Relaxed structures: I41md NbAs(103) on Ia-3 Gd2O3(110)

3 cells of NbAs(103) on 1 of Gd2O3(110), with [33-1] along [1-1-1]; the film is strained by +3.4% and −3.1% in the plane and −0.5% along its normal. The learned potential PET-MAD placed the film on the substrate, for up to three pairs of terminations. DFT then relaxed up to 6 Å on each side of the interface, with the rest of the substrate held and the rest of the film rigid, and the same atoms of each slab alone.

The strained slab of I41md NbAs(103) alone (30 As and 30 Nb atoms), relaxed in r2SCAN+rVV10:
60
Lattice="9.281 0 0 -3.0936 8.7502 0 0 0 25.6" pbc="T T F"
As 4.568 0.008 7.063
As 6.63 2.924 7.063
As -0.588 5.841 7.063
As 0.092 0.985 7.647
As 2.154 3.902 7.647
As 4.217 6.819 7.647
Nb 4.256 2.416 7.932
Nb 6.318 5.332 7.932
Nb -0.9 8.249 7.932
Nb 6.843 0.586 8.375
Nb -0.376 3.503 8.375
Nb 1.687 6.42 8.375
As 2.838 1.231 9.726
As 4.9 4.147 9.726
As -2.318 7.064 9.726
Nb 0.339 0.81 10.3
As 7.531 2.288 10.28
Nb 2.401 3.727 10.3
As 0.312 5.204 10.28
Nb 4.464 6.643 10.3
As 2.375 8.121 10.28
Nb 5.033 1.867 10.982
Nb 7.095 4.783 10.982
Nb -0.123 7.7 10.982
As 1.031 2.507 12.208
As 3.094 5.424 12.208
As 5.156 8.34 12.208
As 3.648 0.659 12.876
Nb 7.821 2.082 12.893
As 5.711 3.576 12.876
Nb 0.602 4.998 12.893
As -1.508 6.493 12.876
Nb 2.665 7.915 12.893
Nb 1.141 0.243 13.537
Nb 3.203 3.16 13.537
Nb 5.266 6.077 13.537
As 6.468 0.848 14.804
As -0.751 3.765 14.804
As 1.312 6.682 14.804
As 1.805 1.959 15.409
As 3.867 4.876 15.409
As 5.93 7.792 15.409
Nb 3.951 0.441 15.476
Nb 6.014 3.357 15.476
Nb -1.205 6.274 15.476
Nb 8.576 1.548 16.28
Nb 1.358 4.465 16.28
Nb 3.42 7.382 16.28
As 4.524 2.224 17.385
As 6.587 5.141 17.385
As -0.632 8.058 17.385
Nb 2.097 1.752 17.854
Nb 4.16 4.669 17.854
Nb 6.222 7.586 17.854
Nb 6.884 2.743 18.179
Nb -0.334 5.66 18.179
Nb 1.728 8.576 18.179
As 7.357 0.221 18.456
As 0.138 3.138 18.456
As 2.2 6.055 18.456

The interface (30 As, 40 Gd, 30 Nb and 60 O atoms), relaxed in r2SCAN+rVV10:
160
Lattice="9.281 0 0 -3.0936 8.7502 0 0 0 44.8" pbc="T T F"
O 0.876 4.303 7.203
O 3.855 2.333 7.269
Gd 4.344 0.209 7.402
O 6.716 5.975 7.434
O 2.48 7.079 7.482
Gd 1.564 2.264 7.577
Gd 4.66 6.597 7.592
Gd -1.237 4.229 7.739
O 2.286 0.023 7.804
O -0.645 2.017 7.774
Gd 1.751 5.41 8.896
O 5.312 7.934 9.11
O 5.322 0.85 9.185
O 4.087 5.288 9.174
Gd -1.749 7.345 9.187
Gd 4.469 3.035 9.278
O 6.683 3.417 9.408
O -0.466 5.474 9.422
Gd 7.563 1.28 9.509
O 2.132 3.162 9.477
O -0.739 8.64 10.821
O 2.097 6.539 10.901
Gd 4.433 6.73 10.947
O -0.471 2.337 11.079
Gd 4.632 0 11.172
Gd -1.538 4.38 11.16
O 6.663 6.421 11.22
Gd 1.75 2.035 11.386
O 4.095 2.215 11.395
O 6.93 0.077 11.478
O 6.676 3.268 12.832
O 4.104 5.64 12.844
Gd -1.353 7.519 12.76
O -0.489 5.319 12.926
Gd 7.928 1.368 12.998
Gd 1.741 5.743 12.998
O 2.084 3.5 13.069
O 0.856 0.821 13.164
Gd 4.447 3.418 13.235
O 0.856 7.937 13.151
O 3.95 8.743 14.573
Gd 7.54 4.512 14.655
O -2.355 6.801 14.667
O 3.833 1.873 14.798
Gd 1.547 2.188 14.892
Gd 4.641 6.563 14.892
O -0.739 2.502 14.987
O 2.355 6.324 15.117
Gd 1.741 8.613 15.13
O 5.331 4.383 15.211
Gd 7.928 0.957 16.549
O 2.238 3.554 16.621
O -0.856 5.189 16.633
O 1.01 0.875 16.715
Gd 4.447 3.007 16.787
Gd -1.741 7.382 16.787
O 5.177 7.485 16.94
O 0.489 7.807 16.858
O 5.699 1.107 16.953
Gd 1.353 5.606 17.024
Gd 1.353 2.325 18.444
O 5.448 4.3 18.362
O 8.271 2.14 18.456
O 2.605 6.7 18.587
Gd 4.641 0 18.681
Gd -1.547 4.375 18.681
O 3.582 2.05 18.775
Gd 4.835 6.426 18.919
O -2.083 6.61 18.906
O 0.739 4.45 19
Gd 4.844 3.145 20.311
O 0.986 1.306 20.427
O 0.506 7.681 20.439
O 5.713 0.931 20.525
Gd 7.933 1.392 20.611
Gd 1.725 5.748 20.591
O 5.209 7.906 20.553
O 3.913 5.182 20.684
O 7.057 3.6 20.819
Gd -1.749 7.832 20.762
O 3.832 2.336 22.136
Gd 4.434 0.107 22.255
O 0.781 4.477 22.292
O 7.001 6.245 22.356
Gd 4.627 6.608 22.416
Gd 1.516 2.223 22.52
O 2.373 6.918 22.546
O 2.238 0.057 22.717
O 8.477 2.034 22.768
Gd -1.371 4.226 22.848
O 5.392 8.165 23.774
O 4.127 5.173 23.937
Gd 4.46 3.088 24.126
Gd 1.901 5.323 24.163
Gd -1.855 7.518 24.156
O 2.248 3.164 24.338
O 5.227 0.799 24.663
Gd 7.509 1.113 24.671
O 6.835 3.368 24.772
O -0.235 6.022 24.909
As 2.39 0.168 26.399
As 6.386 6.019 26.427
Nb 4.92 0.638 26.764
As 4.415 3.083 26.843
Nb 6.888 3.513 26.912
Nb -0.305 6.34 26.894
As -0.247 2.007 26.994
As 3.914 7.861 26.984
As 1.847 4.926 27.1
Nb 2.197 2.398 27.802
Nb 4.315 5.414 27.841
Nb -2.865 8.265 27.769
As 1.061 7.67 28.836
As 6.234 1.807 28.908
As -1.023 4.734 28.889
Nb -0.571 2.236 29.602
Nb 1.477 5.179 29.632
Nb 3.555 8.075 29.597
As 1.533 0.74 29.667
As 3.569 3.665 29.697
As 5.685 6.612 29.677
Nb 4.054 1.153 30.287
Nb 6.101 4.082 30.289
Nb -1.086 6.994 30.287
As 8.011 0.548 31.54
As 0.793 3.465 31.54
As 2.855 6.382 31.54
Nb 1.222 0.975 32.224
As 5.397 2.4 32.208
Nb 3.285 3.892 32.224
As -1.821 5.317 32.208
Nb 5.347 6.808 32.224
As 0.241 8.233 32.208
Nb 7.903 2.814 32.869
Nb 0.684 5.731 32.869
Nb 2.747 8.648 32.869
As 2.573 2.205 34.136
As 4.635 5.121 34.136
As -2.583 8.038 34.136
As 7.237 1.095 34.741
As 0.018 4.012 34.741
As 2.081 6.929 34.741
Nb 5.09 2.613 34.808
Nb 7.153 5.529 34.808
Nb -0.066 8.446 34.808
Nb 0.468 1.509 35.612
Nb 2.53 4.426 35.612
Nb 4.593 7.342 35.612
As 4.518 0.831 36.717
As 6.58 3.748 36.717
As -0.638 6.664 36.717
Nb 6.945 1.302 37.186
Nb -0.274 4.219 37.186
Nb 1.789 7.135 37.186
Nb 2.158 0.312 37.511
Nb 4.22 3.229 37.511
Nb 6.283 6.146 37.511
As 1.686 2.833 37.787
As 3.748 5.75 37.787
As 5.811 8.667 37.787
